Relaxed structures from a DFT study of the aqueous equilibrium [Cr(H2O)6]³⁺ + C6H5O7³⁻ ⇌ [Cr(C6H5O7)(H2O)3] + 3 H2O; ligand, in any protonation state: citrate

They can include metastable forms and fragments. Learned potentials proposed many of the starting structures.

A dissolved species (6 C, 1 Cr, 11 H and 10 O atoms, quartet), relaxed in B3LYP-D4 in a continuum of water:
28
pbc="F F F"
Cr 1.037 -0.095 -1
O 0.147 0.549 0.539
C -0.932 -0.326 0.843
C -1.945 0.411 1.734
C -2.416 1.745 1.186
O -1.526 2.441 0.49
O -3.533 2.194 1.394
C -0.399 -1.575 1.565
C 0.739 -2.331 0.882
O 1.371 -1.783 -0.109
O 1.059 -3.444 1.315
C -1.573 -0.755 -0.506
O -0.749 -0.682 -1.509
O -2.734 -1.146 -0.596
H -2.819 -0.219 1.936
H -1.456 0.626 2.699
H -1.213 -2.288 1.762
H -0.009 -1.257 2.546
O 0.783 1.652 -2.071
O 1.904 -0.872 -2.716
O 2.875 0.613 -0.395
H -0.685 1.875 0.404
H -0.136 1.838 -2.331
H 1.108 2.462 -1.642
H 2.497 -1.633 -2.593
H 2.372 -0.254 -3.303
H 2.89 1.043 0.477
H 3.343 1.212 -1.001

A dissolved species (6 C, 1 Cr, 11 H and 10 O atoms, quartet), relaxed in B3LYP-D4 in a continuum of water:
28
pbc="F F F"
Cr -1.415 -0.331 -0.434
O 0.186 -0.364 0.56
C 1.238 0.166 -0.233
C 2.586 -0.324 0.324
C 2.771 -0.123 1.818
O 1.687 -0.23 2.574
O 3.864 0.079 2.325
C 1.163 1.707 -0.236
C -0.184 2.331 -0.595
O -1.241 1.584 -0.675
O -0.244 3.553 -0.778
C 1.028 -0.348 -1.679
O -0.207 -0.666 -1.931
O 1.938 -0.413 -2.502
H 3.424 0.153 -0.199
H 2.664 -1.412 0.156
H 1.923 2.13 -0.91
H 1.402 2.073 0.776
O -1.711 -2.351 -0.151
O -2.679 0.021 1.15
O -3.071 -0.343 -1.69
H -2.607 -2.647 0.086
H -2.597 0.897 1.564
H -3.945 -0.365 -1.264
H 0.885 -0.346 1.964
H -2.664 -0.626 1.875
H -1.105 -2.774 0.481
H -3.09 -1.032 -2.376

A dissolved species with 12 outer waters (6 C, 1 Cr, 35 H and 22 O atoms, quartet), relaxed in B3LYP-D4 in a continuum of water:
64
pbc="F F F"
Cr 0.882 -0.686 0.228
O 0.324 0.157 1.874
C -0.786 -0.55 2.407
C -1.554 0.373 3.368
C -1.96 1.7 2.756
O -1.11 2.215 1.873
O -2.981 2.296 3.057
C -0.301 -1.81 3.143
C 0.593 -2.747 2.34
O 1.091 -2.361 1.219
O 0.846 -3.875 2.805
C -1.684 -0.97 1.209
O -1.054 -1.023 0.081
O -2.88 -1.237 1.351
H -2.446 -0.123 3.766
H -0.889 0.607 4.217
H -1.151 -2.39 3.531
H 0.291 -1.486 4.015
O 0.753 1.069 -0.735
O 1.3 -1.725 -1.452
O 2.878 -0.308 0.472
H -0.351 1.544 1.726
H -0.07 1.39 -1.217
H 1.555 1.312 -1.254
H 1.966 -2.465 -1.337
H 1.526 -1.241 -2.29
H 3.049 0.141 1.344
H 3.242 0.252 -0.25
O 1.821 -0.346 -3.703
H 0.898 -0.053 -3.923
H 2.131 -0.862 -4.462
O -0.7 4.704 -1.86
H -0.835 4.807 -0.884
H 0.247 4.856 -2.001
O -4.314 -0.794 -1.006
H -3.892 -1.062 -0.158
H -3.653 -1.079 -1.677
O -1.296 2.052 -2.015
H -1.089 3.021 -2.033
H -2.162 1.967 -1.532
O 3.199 1.142 -1.874
H 2.885 0.656 -2.673
H 3.716 1.898 -2.191
O -1.249 4.841 0.816
H -0.649 5.381 1.352
H -1.194 3.942 1.202
O 3.043 -3.704 -1.133
H 2.805 -4.265 -0.35
H 3.914 -3.335 -0.922
O -3.655 1.848 -0.705
H -3.945 0.905 -0.811
H -3.513 1.962 0.247
O 2.317 -5.308 0.965
H 3.065 -5.71 1.432
H 1.82 -4.801 1.657
O -0.78 0.337 -4.01
H -1.144 0.611 -4.865
H -1.01 1.059 -3.367
O 2.729 0.744 2.941
H 1.775 0.525 2.794
H 3.031 0.132 3.629
O -2.081 -1.646 -2.465
H -1.654 -1.488 -1.596
H -1.66 -0.995 -3.067
